Relaxed crystal structures

AgGaP2Se6 (P-31c), relaxed in r2SCAN+D4:
{"group": "P-31c", "cell": {"a": 6.375, "c": 13.476}, "sites": [["Ag", "2c", "1/3", "2/3", 0.25], ["Ga", "2a", 0, 0, 0.25], ["P", "4f", "1/3", "2/3", 0.667], ["Se", "12i", 0.0179, 0.3202, 0.6229]]}

AgNbSe2 (P63mc), relaxed in r2SCAN+D4:
{"group": "P6_3mc", "cell": {"a": 3.5, "c": 15.454}, "sites": [["Nb", "2b", "1/3", "2/3", 0.25], ["Ag", "2b", "1/3", "2/3", 0.4815], ["Se", "2b", "1/3", "2/3", 0.6448], ["Se", "2b", "1/3", "2/3", 0.8578]]}

AgNbSe2 (P63/mmc), relaxed in r2SCAN+D4:
{"group": "P6_3/mmc", "cell": {"a": 3.465, "c": 16.561}, "sites": [["Ag", "2a", 0, 0, 0], ["Nb", "2c", "1/3", "2/3", 0.25], ["Se", "4e", 0, 0, 0.1509]]}

AgScTi2Se6 (P-31m), relaxed in r2SCAN+D4:
{"group": "P-31m", "cell": {"a": 6.356, "c": 6.39}, "sites": [["Sc", "1a", 0, 0, 0], ["Ag", "1b", 0, 0, 0.5], ["Ti", "2c", "1/3", "2/3", 0], ["Se", "6k", 0.3512, 0, 0.2369]]}

AgTaSe3 (Cmcm), relaxed in r2SCAN+D4:
{"group": "Cmcm", "cell": {"a": 3.527, "b": 14.602, "c": 8.199}, "sites": [["Ag", "4a", 0, 0, 0], ["Ta", "4c", 0, 0.7378, 0.25], ["Se", "4c", 0, 0.1017, 0.25], ["Se", "8f", 0, 0.3296, 0.0693]]}

AgPaSe3 (Cmcm), relaxed in r2SCAN+D4:
{"group": "Cmcm", "cell": {"a": 3.954, "b": 13.481, "c": 9.006}, "sites": [["Ag", "4a", 0, 0, 0], ["Pa", "4c", 0, 0.7482, 0.25], ["Se", "4c", 0, 0.0984, 0.25], ["Se", "8f", 0, 0.3441, 0.0664]]}

AgPaSe3 (R-3), relaxed in r2SCAN+D4:
{"group": "R-3", "cell": {"a": 7.1, "c": 18.572}, "sites": [["Ag", "6c", 0, 0, 0.352], ["Pa", "6c", 0, 0, 0.1624], ["Se", "18f", 0.3237, 0.0138, 0.2495]]}

AgPaSe3 (Cmc21), relaxed in r2SCAN+D4:
{"group": "Cmc2_1", "cell": {"a": 3.97, "b": 14.136, "c": 8.876}, "sites": [["Ag", "4a", 0, 0.5113, 0.117], ["Pa", "4a", 0, 0.7398, 0.2487], ["Se", "4a", 0, 0.0983, 0.2661], ["Se", "4a", 0, 0.3352, 0.0647], ["Se", "4a", 0, 0.3397, 0.4266]]}

AgScTh2Se6 (P21/c), relaxed in r2SCAN+D4:
{"group": "P2_1/c", "cell": {"a": 6.736, "b": 9.445, "c": 8.173, "beta": 107.77}, "sites": [["Ag", "2a", 0, 0, 0], ["Sc", "2c", 0, 0, 0.5], ["Th", "4e", 0.5005, 0.2585, 0.3752], ["Se", "4e", 0.1745, 0.2481, 0.0441], ["Se", "4e", 0.2862, 0.9362, 0.3364], ["Se", "4e", 0.2962, 0.9385, 0.8091]]}

AgZr2Se4 (P-3m1), relaxed in r2SCAN+D4:
{"group": "P-3m1", "cell": {"a": 7.586, "c": 7.226}, "sites": [["Ag", "2d", "1/3", "2/3", 0.4326], ["Zr", "1a", 0, 0, 0], ["Zr", "3e", 0.5, 0, 0], ["Se", "2d", "1/3", "2/3", 0.781], ["Se", "6i", 0.1637, 0.8363, 0.2221]]}

AgAlSe2 (I-42d), relaxed in r2SCAN+D4:
{"group": "I-42d", "cell": {"a": 5.98, "c": 10.878}, "sites": [["Ag", "4a", 0, 0, 0], ["Al", "4b", 0, 0, 0.5], ["Se", "8d", 0.2868, 0.25, 0.125]]}
